Relaxed surfaces of SmMn2Ge2 (I4/mmm)

Miller indices refer to the conventional cell with roughly a = 4.1 Å, c = 11.1 Å. A slab's termination, or an adsorbate's site, needn't be the most stable one. Unless it was free, the lattice is the bulk crystal's, which may come from another functional.

A (001) slab (16 Ge, 16 Mn and 8 Sm atoms), relaxed in r2SCAN:
40
Lattice="5.8373 0 0 0 5.8373 0 0 0 37.2751" pbc="T T F"
Sm 2.919 0 8.096
Ge 0 0 8.917
Ge 2.919 2.919 8.917
Mn 1.447 1.471 10.462
Mn 4.39 1.471 10.462
Mn 1.448 4.366 10.462
Mn 4.39 4.366 10.462
Ge 2.919 0 11.921
Ge 0 2.919 11.931
Sm 0 0 13.158
Sm 2.919 2.919 13.158
Ge 2.919 0 14.446
Ge 0 2.919 14.441
Mn 1.46 1.458 15.878
Mn 4.377 1.458 15.878
Mn 1.46 4.379 15.878
Mn 4.377 4.379 15.878
Ge 0 0 17.351
Ge 2.919 2.919 17.351
Sm 2.919 0 18.635
Sm 0 2.919 18.64
Ge 0 0 19.924
Ge 2.919 2.919 19.924
Mn 1.458 1.46 21.397
Mn 4.379 1.46 21.397
Mn 1.458 4.377 21.397
Mn 4.379 4.377 21.397
Ge 2.919 0 22.834
Ge 0 2.919 22.829
Sm 0 0 24.117
Sm 2.919 2.919 24.117
Ge 2.919 0 25.344
Ge 0 2.919 25.354
Mn 1.471 1.447 26.813
Mn 4.366 1.448 26.813
Mn 1.471 4.39 26.813
Mn 4.366 4.39 26.813
Ge 0 0 28.358
Ge 2.919 2.919 28.358
Sm 0 2.919 29.179

A (001) slab (8 Ge, 8 Mn and 4 Sm atoms), relaxed in r2SCAN with the first 10 atoms held:
20
Lattice="4.1276 0 0 0 4.1276 0 0 0 36.0065" pbc="T T F"
Sm 2.064 2.064 13.184
Ge 0 0 14.466
Mn 2.064 0 15.94
Mn 0 2.064 15.94
Ge 2.064 2.064 17.369
Sm 0 0 18.638
Ge 2.064 2.064 19.906
Mn 2.064 0 21.335
Mn 0 2.064 21.335
Ge 0 0 22.809
Sm 0 0 8.021
Ge 2.064 2.064 8.784
Mn 2.064 0 10.405
Mn 0 2.064 10.405
Ge 0 0 11.873
Sm 2.064 2.064 24.163
Ge 0 0 25.375
Mn 2.064 0 26.848
Mn 0 2.064 26.848
Ge 2.064 2.064 28.166

A (103) slab (32 Ge, 32 Mn and 16 Sm atoms), relaxed in r2SCAN:
80
Lattice="4.1276 0 0 0 33.0036 0 0 0 25.0539" pbc="T T F"
Mn 2.064 1.601 7.902
Mn 0 9.845 7.923
Ge 2.064 15.59 7.923
Mn 2.064 18.102 7.902
Mn 0 26.347 7.923
Ge 2.064 32.091 7.923
Ge 0 7.335 8.02
Ge 0 23.837 8.02
Sm 0 13.436 8.523
Sm 0 29.938 8.523
Sm 2.064 5.173 8.618
Ge 2.064 11.104 8.617
Sm 2.064 21.675 8.618
Ge 2.064 27.606 8.617
Ge 0 2.823 8.695
Ge 0 19.324 8.695
Mn 0 0.196 9.017
Mn 2.064 8.503 9.05
Mn 0 16.698 9.017
Mn 2.064 25.005 9.05
Mn 2.064 15.208 10.445
Mn 2.064 31.709 10.445
Mn 0 6.969 10.544
Mn 0 23.471 10.544
Ge 2.064 12.654 10.694
Ge 2.064 29.156 10.694
Ge 0 4.424 10.784
Ge 0 20.926 10.784
Sm 0 10.306 11.147
Sm 0 26.807 11.147
Sm 2.064 2.031 11.181
Sm 2.064 18.533 11.181
Ge 2.064 7.944 11.565
Ge 0 16.165 11.554
Ge 2.064 24.446 11.565
Ge 0 32.667 11.554
Mn 0 13.639 11.799
Mn 0 30.141 11.799
Mn 2.064 5.438 11.903
Mn 2.064 21.94 11.903
Mn 2.064 12.078 13.151
Mn 2.064 28.58 13.151
Mn 0 3.878 13.255
Mn 0 20.38 13.255
Ge 0 1.352 13.5
Ge 2.064 9.573 13.489
Ge 0 17.853 13.5
Ge 2.064 26.075 13.489
Sm 0 7.211 13.907
Sm 2.064 15.486 13.872
Sm 0 23.713 13.907
Sm 2.064 31.988 13.872
Ge 0 13.093 14.27
Ge 0 29.594 14.27
Ge 2.064 4.863 14.36
Ge 2.064 21.364 14.36
Mn 0 10.548 14.51
Mn 0 27.05 14.51
Mn 2.064 2.309 14.609
Mn 2.064 18.811 14.609
Mn 0 0.819 16.037
Mn 2.064 9.014 16.004
Mn 0 17.321 16.037
Mn 2.064 25.516 16.004
Ge 2.064 6.413 16.437
Sm 2.064 12.344 16.435
Ge 0 14.694 16.359
Ge 2.064 22.915 16.437
Sm 2.064 28.846 16.435
Ge 0 31.196 16.359
Sm 0 4.081 16.531
Sm 0 20.583 16.531
Ge 0 10.182 17.034
Ge 0 26.684 17.034
Ge 2.064 1.927 17.131
Mn 0 7.672 17.131
Ge 2.064 18.429 17.131
Mn 0 24.174 17.131
Mn 2.064 15.916 17.152
Mn 2.064 32.418 17.152

A (104) slab (40 Ge, 40 Mn and 20 Sm atoms, net moment 0.5 μB), relaxed in r2SCAN with the first 50 atoms held:
100
Lattice="4.1276 0 0 0 39.5763 0 0 0 29.2471" pbc="T T F"
Mn 0 3.209 12.323
Sm 2.064 8.172 12.348
Ge 0 10.601 12.28
Mn 0 22.997 12.323
Sm 2.064 27.96 12.348
Ge 0 30.389 12.28
Ge 0 5.743 12.416
Mn 0 13.136 12.373
Ge 0 25.532 12.416
Mn 0 32.924 12.373
Ge 2.064 18.765 13.407
Ge 2.064 38.554 13.407
Mn 2.064 1.487 13.461
Mn 2.064 11.414 13.511
Sm 0 16.344 13.486
Mn 2.064 21.275 13.461
Mn 2.064 31.202 13.511
Sm 0 36.132 13.486
Ge 2.064 13.923 13.565
Ge 2.064 33.711 13.565
Sm 2.064 4.728 14.624
Ge 0 7.157 14.556
Mn 0 9.692 14.648
Mn 0 19.553 14.599
Sm 2.064 24.516 14.624
Ge 0 26.945 14.556
Mn 0 29.48 14.648
Mn 0 39.341 14.599
Ge 0 2.3 14.692
Ge 0 22.088 14.692
Ge 2.064 15.321 15.682
Mn 2.064 17.831 15.736
Ge 2.064 35.11 15.682
Mn 2.064 37.619 15.736
Mn 2.064 7.97 15.786
Ge 2.064 10.479 15.84
Sm 0 12.9 15.761
Mn 2.064 27.758 15.786
Ge 2.064 30.267 15.84
Sm 0 32.688 15.761
Ge 0 3.713 16.831
Ge 0 23.501 16.831
Sm 2.064 1.284 16.899
Mn 0 6.248 16.924
Mn 0 16.109 16.874
Sm 2.064 21.072 16.899
Mn 0 26.036 16.924
Mn 0 35.897 16.874
Ge 0 18.644 16.967
Ge 0 38.432 16.967
Ge 0 37.159 7.679
Mn 0 0.082 7.945
Sm 2.064 35.106 8.107
Ge 2.064 5.702 8.737
Ge 2.064 1.185 8.84
Mn 2.064 38.162 8.881
Sm 0 3.492 9.063
Mn 2.064 8.191 9.058
Ge 0 13.873 9.936
Ge 0 33.712 9.869
Mn 0 6.646 9.974
Ge 0 9.296 9.997
Mn 0 36.35 10.149
Sm 2.064 11.635 10.235
Mn 0 16.371 10.222
Sm 2.064 31.579 10.398
Ge 2.064 22.047 11.045
Ge 2.064 2.416 11.11
Ge 2.064 17.504 11.126
Sm 0 0.014 11.231
Mn 2.064 4.975 11.183
Mn 2.064 14.86 11.152
Mn 2.064 34.639 11.225
Sm 0 19.832 11.319
Mn 2.064 24.53 11.349
Ge 2.064 37.175 11.261
Mn 2.064 24.509 17.898
Sm 0 29.218 17.912
Ge 2.064 11.796 17.985
Mn 2.064 14.308 17.982
Mn 2.064 4.45 18.059
Ge 2.064 7.005 18.134
Sm 0 9.402 18.071
Ge 2.064 31.531 18.125
Mn 2.064 34.172 18.09
Ge 2.064 26.992 18.193
Mn 0 32.662 19.015
Sm 2.064 37.373 19.008
Ge 0 15.021 19.069
Ge 0 0.134 19.238
Mn 0 12.581 19.15
Mn 0 2.767 19.258
Ge 0 35.152 19.315
Mn 2.064 1.212 20.191
Sm 0 5.875 20.186
Mn 2.064 10.735 20.292
Ge 2.064 8.137 20.422
Ge 2.064 3.689 20.497
Mn 0 9.134 21.361
Ge 0 11.571 21.359

A (112) slab (40 Ge, 40 Mn and 20 Sm atoms), relaxed in r2SCAN:
100
Lattice="5.8373 0 0 0 24.7426 0 0 0 26.9632" pbc="T T F"
Ge 0 9.804 7.644
Ge 0 22.176 7.644
Ge 0 3.595 7.768
Ge 0 15.966 7.768
Mn 1.496 1.687 8.331
Mn 4.342 1.687 8.331
Mn 1.467 7.907 8.349
Mn 4.37 7.907 8.349
Mn 1.496 14.058 8.331
Mn 4.342 14.058 8.331
Mn 1.467 20.278 8.349
Mn 4.37 20.278 8.349
Sm 2.919 10.861 8.36
Sm 2.919 23.232 8.36
Sm 2.919 4.689 8.48
Sm 2.919 17.061 8.48
Ge 0 12.036 8.724
Ge 0 24.407 8.724
Ge 0 5.855 8.822
Ge 0 18.227 8.822
Ge 2.919 8.477 10.325
Ge 2.919 20.848 10.325
Ge 2.919 2.284 10.355
Ge 2.919 14.655 10.355
Mn 1.419 0.295 10.823
Mn 4.418 0.295 10.823
Mn 1.419 12.666 10.823
Mn 4.418 12.666 10.823
Mn 1.417 6.534 10.887
Mn 4.42 6.534 10.887
Sm 0 9.612 10.919
Mn 1.417 18.906 10.887
Mn 4.42 18.906 10.887
Sm 0 21.983 10.919
Sm 0 3.431 10.978
Sm 0 15.802 10.978
Ge 2.919 4.586 11.533
Ge 2.919 10.746 11.466
Ge 2.919 16.957 11.533
Ge 2.919 23.118 11.466
Ge 0 0.912 12.851
Ge 0 7.116 12.884
Ge 0 13.283 12.851
Ge 0 19.487 12.884
Mn 1.464 11.303 13.442
Mn 4.373 11.303 13.442
Mn 1.464 23.674 13.442
Mn 4.373 23.674 13.442
Sm 2.919 2.054 13.482
Mn 1.464 5.177 13.521
Mn 4.373 5.177 13.521
Sm 2.919 8.24 13.482
Sm 2.919 14.425 13.482
Mn 1.464 17.548 13.521
Mn 4.373 17.548 13.521
Sm 2.919 20.611 13.482
Ge 0 3.197 14.112
Ge 0 9.364 14.079
Ge 0 15.568 14.112
Ge 0 21.735 14.079
Ge 2.919 11.894 15.43
Ge 2.919 24.265 15.43
Ge 2.919 5.733 15.497
Ge 2.919 18.105 15.497
Sm 0 0.678 15.985
Sm 0 6.868 16.044
Sm 0 13.049 15.985
Sm 0 19.239 16.044
Mn 1.419 3.814 16.14
Mn 4.418 3.814 16.14
Mn 1.417 9.945 16.076
Mn 4.42 9.945 16.076
Mn 1.419 16.185 16.14
Mn 4.418 16.185 16.14
Mn 1.417 22.317 16.076
Mn 4.42 22.317 16.076
Ge 2.919 1.824 16.609
Ge 2.919 8.003 16.638
Ge 2.919 14.196 16.609
Ge 2.919 20.374 16.638
Ge 0 10.624 18.141
Ge 0 22.996 18.141
Ge 0 4.444 18.239
Ge 0 16.815 18.239
Sm 2.919 11.79 18.483
Sm 2.919 24.162 18.483
Mn 1.496 2.421 18.632
Mn 4.342 2.421 18.632
Sm 2.919 5.619 18.603
Mn 1.467 8.573 18.614
Mn 4.37 8.573 18.614
Mn 1.496 14.793 18.632
Mn 4.342 14.793 18.632
Sm 2.919 17.99 18.603
Mn 1.467 20.944 18.614
Mn 4.37 20.944 18.614
Ge 0 0.513 19.195
Ge 0 12.885 19.195
Ge 0 6.675 19.319
Ge 0 19.047 19.319
